Relaxed structures from a DFT study of an O vacancy holding one H in amorphous In-Zn oxide (In:Zn = 2:1)

They can include metastable forms and reference structures, such as a clean host or a free molecule. Learned potentials proposed many of the starting structures, and made any amorphous part.

A periodic cell (HIn48O95Zn24, charge +1), relaxed in HSE06:
168
Lattice="12.9793 0 0 0 12.9793 0 0 0 12.9793" pbc="T T T"
O 10.531 5.216 0.079
In 7.397 1.617 0.342
Zn 10.323 3.312 0.416
In 12.527 10.988 0.434
O 0.342 1.741 0.542
In 4.273 7.61 0.52
In 10.294 8.661 0.535
O 10.895 12.459 0.547
O 4.731 5.6 0.633
O 2.182 6.993 0.647
O 8.94 10.464 0.73
Zn 7.652 6.801 0.824
O 12.05 7.288 0.781
Zn 7.093 9.951 0.839
O 5.279 1.371 0.945
In 2.66 4.905 1.043
O 8.528 3.11 1.089
O 6.276 8.198 1.064
O 3.956 9.633 1.107
Zn 1.886 0.528 1.26
O 7.676 0.133 1.799
Zn 0.669 7.316 1.937
O 9.264 7.406 1.916
O 11.388 9.883 1.867
O 0.754 11.973 1.915
In 5.623 12.372 1.85
In 0.291 3.183 2.022
In 2.256 10.424 1.95
O 11.223 3.737 2.205
In 10.844 5.941 2.183
O 3.483 12.384 2.209
In 9.731 11.919 2.267
O 2.117 2.021 2.532
O 1.029 5.127 2.546
O 7.237 5.733 2.55
In 4.183 2.078 2.713
O 3.851 4.123 2.73
Zn 8.319 4.123 2.697
O 6.395 10.606 2.716
In 5.245 5.598 2.821
O 3.962 7.258 2.911
In 5.072 9.041 2.919
O 1.107 8.949 3.002
O 9.889 0.868 3.384
O 12.125 7.052 3.508
Zn 12.807 12.771 3.502
O 12.736 1.811 3.65
O 5.65 0.768 3.704
In 12.01 9.308 3.745
In 7.788 0.934 3.847
O 9.594 5.424 3.919
In 8.345 7.135 3.923
O 3.439 10.101 3.938
O 11.382 11.557 3.933
In 10.828 2.597 4.032
O 8.571 11.749 4.046
Zn 2.979 12.174 4.05
Zn 2.551 8.156 4.23
O 8.169 2.989 4.261
O 6.467 8.177 4.281
In 0.391 5.647 4.494
In 7.463 10.116 4.546
O 3.6 2.121 4.835
O 5.559 4.92 4.848
O 9.168 8.917 4.765
In 1.456 2.067 4.864
O 1.282 12.877 4.869
O 11.862 4.225 5.054
In 10.104 12.471 5.342
O 1.667 4.211 5.417
In 3.756 4.116 5.51
Zn 7.404 4.319 5.456
Zn 4.82 0.776 5.566
O 1.393 7.169 5.619
O 3.943 8.138 5.771
O 11.968 9.314 5.794
O 10.772 1.452 5.943
O 7.668 6.253 5.873
In 5.619 6.874 5.939
O 3.603 12.217 5.891
O 8.117 0.556 6.037
In 10.309 5.168 5.974
In 4.037 10.183 6.069
O 6.195 10.624 6.107
Zn 0.461 8.6 6.75
In 10.096 9.196 6.668
In 1.585 12.177 6.839
Zn 6.57 12.609 6.83
O 10.202 7.003 6.879
O 0.905 2.21 7.041
O 8.809 3.983 6.958
O 4.12 5.596 6.988
Zn 2.826 7.044 7.013
O 1.878 10.08 7.007
O 9.86 11.31 7.083
In 9.147 1.965 7.226
Zn 12.145 1.411 7.327
Zn 0.716 4.245 7.26
H 4.425 2.236 7.369
O 3.709 2.89 7.36
Zn 8.099 7.086 7.598
O 12.746 12.592 7.751
O 11.87 4.724 7.877
O 6.021 7.584 7.874
O 8.414 9.049 7.968
In 6.421 9.68 8.125
O 4.356 10.326 8.209
O 0.085 7.661 8.45
O 2.579 0.013 8.552
O 6.761 11.738 8.58
O 10.814 1.96 8.692
O 6.292 3.78 8.652
O 1.974 4.818 8.714
In 11.192 6.627 8.667
In 2.173 2.058 8.773
In 4.177 4.458 8.817
Zn 8.083 4.512 8.825
In 8.864 11.839 8.812
O 8.141 1.128 8.936
O 2.968 7.756 8.894
In 2.464 9.781 9.064
In 4.436 12.226 9.132
O 8.754 6.341 9.328
Zn 1.41 6.534 9.421
O 10.606 8.578 9.352
In 6.251 1.986 9.611
In 11.632 3.574 9.73
In 12.461 12.184 9.689
In 4.926 7.592 9.842
O 0.612 10.396 9.791
O 3.92 2.486 9.948
O 0.565 2.514 10.097
O 10.442 12.496 10.143
O 9.237 3.728 10.222
In 8.59 8.593 10.182
O 6.463 8.916 10.178
O 4.733 5.636 10.418
In 12.32 8.899 10.376
In 9.519 1.595 10.494
O 11.457 5.531 10.501
O 5.492 0.27 10.609
O 8.394 10.766 10.61
O 3.37 11.043 10.637
O 0.617 7.378 11.12
Zn 6.896 11.988 11.287
In 9.278 5.596 11.376
O 3.852 8.391 11.583
Zn 1.92 11.854 11.649
O 0.027 12.451 11.648
O 6.27 2.701 11.689
O 8.328 0.404 11.842
O 10.985 2.341 11.795
O 9.257 7.717 11.939
In 4.348 1.642 11.995
In 1.441 2.636 11.965
In 5.661 4.682 11.994
O 11.318 9.944 11.975
In 9.734 11.539 12.006
Zn 4.444 10.236 12.127
Zn 1.893 8.369 12.208
O 2.558 0.638 12.31
O 7.424 5.63 12.296
In 12.479 5.901 12.301
Zn 11.929 0.864 12.585
O 3.297 3.399 12.628
O 5.939 11.278 12.838
O 0.762 4.405 12.929
O 1.449 10.177 12.88
